Relaxed crystal structures

V5SiC2 (I4/mcm), relaxed in r2SCAN:
{"group": "I4/mcm", "cell": {"a": 5.7, "c": 10.436}, "sites": [["V", "4c", 0, 0, 0], ["V", "16l", 0.1565, 0.6565, 0.1333], ["Si", "4a", 0, 0, 0.25], ["C", "8h", 0.3537, 0.8537, 0]]}

La3AlC3 (Pmma), relaxed in r2SCAN:
{"group": "Pmma", "cell": {"a": 7.688, "b": 3.853, "c": 10.391}, "sites": [["La", "2e", 0.25, 0, 0.039], ["La", "4j", 0.0112, 0.5, 0.3073], ["Al", "2e", 0.25, 0, 0.4855], ["C", "2e", 0.25, 0, 0.2911], ["C", "4j", 0.0052, 0.5, 0.9372]]}

La3AlC3 (P21/c), relaxed in r2SCAN:
{"group": "P2_1/c", "cell": {"a": 6.647, "b": 11.101, "c": 7.128, "beta": 97.04}, "sites": [["La", "4e", -0.0179, 0.2536, -0.1287], ["La", "4e", 0.5314, 0.1903, 1.0134], ["La", "4e", 0.3252, 0.025, 0.6132], ["Al", "4e", 0.1487, 0.0136, 0.1619], ["C", "4e", 0.8408, 0.054, 0.1154], ["C", "4e", 0.312, 0.1592, 0.2756], ["C", "4e", 0.2403, 0.8722, 0.3634]]}

La3AlC3 (Pnma), relaxed in r2SCAN:
{"group": "Pnma", "cell": {"a": 11.75, "b": 3.732, "c": 11.86}, "sites": [["La", "4c", 0.283, 0.25, 0.3122], ["La", "4c", 0.5877, 0.25, 0.399], ["La", "4c", 0.3725, 0.25, 1.0195], ["Al", "4c", 0.5339, 0.25, 0.7906], ["C", "4c", 0.5679, 0.25, 0.6191], ["C", "4c", 0.7077, 0.25, 0.8565], ["C", "4c", 0.0359, 0.25, 0.3452]]}

La3AlC3 (P21/c), no spin, relaxed in r2SCAN:
{"group": "P2_1/c", "cell": {"a": 3.739, "b": 12.123, "c": 11.703, "beta": 96.68}, "sites": [["La", "4e", 0.2074, 0.3096, 0.281], ["La", "4e", 0.3166, 0.4002, 0.5874], ["La", "4e", 0.2201, 0.0267, 0.3765], ["Al", "4e", 0.2426, 0.7879, 0.5286], ["C", "4e", 0.2725, 0.62, 0.5671], ["C", "4e", 0.3094, 0.8558, 0.7006], ["C", "4e", 0.2782, 0.3398, 0.0421]]}

La3AlC3 (P21/c), relaxed in r2SCAN:
{"group": "P2_1/c", "cell": {"a": 3.739, "b": 12.127, "c": 11.703, "beta": 96.73}, "sites": [["La", "4e", 0.207, 0.3096, 0.281], ["La", "4e", 0.3168, 0.4002, 0.5874], ["La", "4e", 0.22, 0.0268, 0.3766], ["Al", "4e", 0.2426, 0.7879, 0.5285], ["C", "4e", 0.2726, 0.62, 0.5671], ["C", "4e", 0.3097, 0.8557, 0.7005], ["C", "4e", 0.2783, 0.3397, 0.0422]]}
